Relaxed structures from a DFT study of a Si dangling bond (backed by two Si and one O) near the interface of SiO2 on Si(001)

They can include metastable forms and reference structures, such as a clean host or a free molecule. Learned potentials proposed many of the starting structures, and made any amorphous part.

A reaction's end (ClH6O86Si166, net moment 1 μB), relaxed in r2SCAN:
259
Lattice="12.1738 0 0 0 12.1738 0 -0.3008 0.1299 29.8115" pbc="T T T"
O 5.987 6.067 0.095
Si 9.377 11.244 0.108
O 3.819 1.384 0.202
Si 2.477 8.942 0.406
Si 2.27 0.921 0.536
O 10.436 10.082 0.47
Si 4.498 5.55 0.633
Si 11.743 7.671 0.624
Si 7.132 10.562 0.621
Si 5.298 1.918 0.688
Si 11.924 3.903 0.722
Si 7.474 6.615 0.665
Si 9.576 3.279 0.883
O 9.901 0.298 1.008
Si 2.338 10.978 1.673
Si 3.535 7.335 1.821
Si 6.128 0.076 1.911
Si 1.131 2.432 1.944
Si 7.219 8.585 1.924
Si 10.925 9.425 1.915
Si 8.431 4.962 2.024
Si 12.12 5.862 1.972
Si 4.837 3.732 2.062
Si 9.68 1.391 2.21
Si 4.19 11.556 3.134
Si 5.343 8.005 3.232
Si 0.531 10.413 3.154
Si 2.936 3.137 3.307
Si 1.781 6.635 3.251
Si 9.057 9.089 3.32
Si 7.821 0.685 3.42
Si 11.598 1.78 3.442
Si 6.662 4.279 3.398
Si 10.266 5.55 3.374
Si 3.564 1.215 4.549
Si 1.143 8.546 4.53
Si 6.012 6.175 4.629
Si 4.771 9.802 4.617
Si 10.895 3.677 4.683
Si 2.383 4.914 4.713
Si 9.672 7.339 4.746
Si 8.46 10.958 4.656
Si -0.03 12.105 4.711
Si 7.224 2.477 4.776
Si 1.799 0.604 6.004
Si 5.351 1.828 6.006
Si 0.54 4.303 6.035
Si 4.222 5.524 6.025
Si 7.82 6.731 6.043
Si 11.541 7.968 6.005
Si 2.95 9.152 5.958
Si 6.615 10.364 5.997
Si 10.279 11.552 6.033
Si 9.084 3.067 6.066
Si 9.69 1.224 7.385
Si 1.163 2.45 7.352
Si 4.796 3.67 7.365
Si 8.448 4.899 7.395
Si -0.052 6.135 7.377
Si 3.59 7.351 7.361
Si 7.228 8.555 7.392
Si 10.899 9.753 7.404
Si 2.379 10.961 7.365
Si 6.007 12.19 7.364
Si 7.843 0.631 8.719
Si 11.517 1.852 8.728
Si 2.976 3.073 8.722
Si 6.621 4.263 8.738
Si 10.288 5.519 8.728
Si 1.777 6.727 8.73
Si 5.412 7.933 8.748
Si 0.553 10.389 8.741
Si 4.194 11.567 8.731
Si 9.064 9.14 8.757
Si -0.045 0.048 10.1
Si 3.585 1.242 10.074
Si 7.253 2.451 10.097
Si 10.912 3.69 10.082
Si 2.39 4.897 10.088
Si 6.008 6.084 10.107
Si 9.661 7.3 10.117
Si 1.152 8.549 10.08
Si 4.814 9.76 10.096
Si 8.459 10.992 10.086
Si 5.411 1.842 11.431
Si 9.082 3.092 11.448
Si 0.58 4.278 11.441
Si 11.508 7.916 11.439
Si 2.983 9.138 11.429
Si 6.634 10.391 11.447
Si 10.29 11.621 11.434
Si 1.776 0.657 11.469
Si 4.189 5.49 11.492
Si 7.836 6.666 11.481
Si 10.874 9.763 12.741
Si 9.709 1.286 12.801
Si 4.815 3.637 12.826
Si -0.016 6.09 12.796
Si 3.558 7.338 12.829
Si 7.212 8.534 12.759
Si 2.39 10.967 12.762
Si 6.027 12.223 12.813
Si 1.196 2.489 12.856
Si 8.46 4.853 12.895
Si 7.861 0.736 14.143
Si 5.395 7.974 14.142
Si 9.027 9.178 14.075
Si 0.557 10.305 14.06
Si 11.523 1.899 14.191
Si 10.37 5.486 14.169
Si 1.768 6.676 14.228
Si 4.194 11.577 14.158
Si 3.05 3.018 14.258
Si 6.584 4.226 14.253
Si 9.745 7.388 15.4
Si 8.384 11.027 15.393
Si -0.027 12.146 15.366
Si 5.99 6.167 15.476
Si 1.104 8.523 15.533
Si 4.814 9.771 15.541
Si 3.588 1.142 15.611
Si 10.943 3.693 15.632
Si 2.52 4.882 15.599
Si 7.178 2.398 15.703
Si 7.964 6.602 16.625
Si 10.34 11.371 16.598
Si 1.817 0.093 16.813
Si 11.303 8.41 16.84
Si 2.875 9.337 16.808
Si 6.489 10.87 16.786
Si 8.9 3.554 16.874
Si 0.692 4.306 16.922
Si 4.328 5.561 17.011
O 8.32 5.074 17.06
O 10.791 9.919 17.161
Si 5.924 1.002 17.292
O 2.367 10.809 17.303
O 0.412 5.754 17.614
H 4.828 4.333 17.701
O 7.887 7.574 17.931
Cl 10.018 0.401 18.218
O 1.28 0.727 18.207
H 7.163 1.035 18.182
O 1.025 3.313 18.175
O 3.109 8.415 18.157
O 6.943 10.093 18.169
O 9.17 3.177 18.442
O 11.384 7.841 18.368
Si 4.167 7.28 18.661
Si 11.726 6.345 18.847
Si 7.068 8.625 18.834
Si 1.565 2.068 19.047
O 10.371 5.499 19.009
O 5.57 8.033 18.983
O 3.174 2.184 19.241
Si 4.58 1.338 19.262
Si 9.655 4.185 19.613
O 4.288 12.01 19.847
O 3.711 6.703 20.133
O 0.434 6.341 20.181
O 7.865 8.78 20.228
O 5.54 2.149 20.295
O 0.76 1.957 20.447
O 10.748 3.41 20.481
O 8.407 4.68 20.481
H 2.091 11.013 20.65
O 6.053 5.707 20.821
O 7.973 1.47 21.098
H 2.408 7.989 21.11
O 8.697 11.143 21.143
Si 3.433 11.379 21.097
O 10.569 0.886 21.212
Si 11.521 2.204 21.196
Si 4.682 6.339 21.403
Si 8.12 9.688 21.545
Si 6.535 2.037 21.563
Si 7.262 4.938 21.563
Si 9.08 0.438 21.676
Si 0.542 6.946 21.672
O 4.179 10.073 21.694
O 1.726 8.037 21.787
O 11.32 7.655 22.055
O 6.742 3.526 22.166
O 5.035 7.681 22.218
O 3.351 0.333 22.257
O 3.971 5.224 22.328
O 6.705 9.798 22.306
O 9.194 9.041 22.546
O 0.773 5.677 22.649
Si 5.22 9.242 22.595
O 5.872 1.078 22.7
O 11.791 2.69 22.716
O 7.759 5.87 22.794
O 3.884 2.673 23.199
O 9.956 4.587 23.191
Si 10.4 8.242 23.232
O 8.985 0.511 23.294
Si 4.34 1.128 23.251
Si 3.855 4.223 23.596
Si 10.988 3.527 23.846
Si 8.953 5.665 23.869
O 9.753 7.042 24.119
Si 1.062 5.309 24.187
O 11.305 9.152 24.227
O 4.981 9.428 24.195
O 2.436 4.492 24.308
O 11.293 0.25 24.455
Si 9.836 0.936 24.591
O 4.255 0.447 24.723
O 10.078 2.527 24.726
O -0.118 4.342 24.748
O 5.031 4.513 24.679
O 1.138 6.673 25.034
O 1.696 12.002 24.974
O 4.804 7.052 25.138
O 8.395 5.11 25.271
Si 5.437 8.505 25.451
O 7.064 8.487 25.598
Si 0.214 12.171 25.604
Si 11.185 9.386 25.836
Si 3.081 12.278 25.783
O 9.075 0.459 25.91
Si 4.942 5.618 25.86
O 9.59 9.428 26.085
O -0.251 10.765 26.301
Si 1.12 7.382 26.483
O 2.268 8.522 26.504
O 0.304 1.332 26.563
O 11.869 8.148 26.645
Si 8.076 9.261 26.609
O 2.903 1.401 26.747
Si 7.75 5.066 26.743
O 6.279 5.734 26.75
O 3.671 5.255 26.77
O 7.459 10.748 26.805
O 3.3 11.008 26.753
O 4.827 8.982 26.878
O 7.462 3.541 27.177
Si 8.279 12.09 27.183
Si 3.33 9.477 27.26
Si 1.546 1.936 27.46
O 1.74 3.556 27.617
O 1.381 6.214 27.596
O 7.266 1.023 27.763
Si 2.472 5.011 27.814
O 8.732 5.865 27.76
O 8.179 8.466 28.012
Si 7.287 2.508 28.397
O 9.329 11.72 28.355
Si 8.746 7.148 28.784
O 3.038 9.367 28.849
O 1.26 1.215 28.886
H -0.151 4.272 29.124
O 5.894 2.614 29.234
H 6.049 10.474 29.187
O 8.566 2.785 29.341
O 3.16 5.154 29.277
O 10.278 7.416 29.314
O 0.682 8.452 29.808
